Relaxed surfaces of Cu2CdSiTe2Se2 (C2)

Miller indices refer to the conventional cell with roughly a = 12.6 Å, b = 5.9 Å, c = 5.9 Å, beta = 116.8°. A slab's termination, or an adsorbate's site, needn't be the most stable one. Unless it was free, the lattice is the bulk crystal's, which may come from another functional.

A (100) slab (3 Cd, 6 Cu, 6 Se, 3 Si and 6 Te atoms), relaxed in r2SCAN+rVV10:
24
Lattice="5.9035 0 0 0 5.9221 0 0 0 31.3482" pbc="T T F"
Te 4.144 4.595 8.341
Cu 0.126 0.172 8.414
Se 1.847 1.602 8.577
Si 2.934 0.173 10.02
Cd 5.84 2.967 9.951
Se 4.293 1.37 11.476
Te 1.578 4.621 11.575
Cu 3.05 2.935 12.824
Cu 5.693 5.91 12.862
Te 1.247 1.662 14.126
Se 4.464 4.338 14.203
Si 5.78 3.121 15.674
Cd 2.829 5.851 15.674
Se 1.193 4.338 17.145
Te 4.411 1.662 17.222
Cu 2.607 2.935 18.524
Cu 5.868 5.91 18.486
Te 4.079 4.621 19.774
Se 1.365 1.37 19.872
Si 2.723 0.173 21.328
Cd 5.721 2.967 21.397
Se 3.81 1.602 22.771
Cu 5.532 0.172 22.934
Te 1.513 4.595 23.007

A (100) slab (3 Cd, 6 Cu, 6 Se, 3 Si and 6 Te atoms), relaxed in r2SCAN+rVV10 with the first 12 atoms held:
24
Lattice="5.9035 0 0 0 5.9221 0 0 0 30.0717" pbc="T T F"
Se 1.435 4.382 11.487
Te 4.663 1.696 11.569
Cu 0.214 0.025 12.848
Cu 2.861 2.986 12.847
Te 4.315 4.657 14.126
Se 1.64 1.421 14.208
Si 2.952 0.198 15.675
Cd 0 2.93 15.675
Se 4.264 1.421 17.143
Te 1.588 4.657 17.225
Cu 5.689 0.025 18.503
Cu 3.043 2.986 18.504
Te 2.225 2.226 8.081
Se 5.251 5.163 8.317
Cu 0.077 1.311 9.321
Cu 4.192 3.141 9.403
Si 0.541 3.572 9.508
Cd 3.012 0.047 10.037
Te 1.24 1.696 19.752
Se 4.457 4.389 19.835
Si 5.808 3.191 21.348
Cd 2.876 0.029 21.43
Se 1.16 4.423 22.726
Te 4.461 1.795 22.912
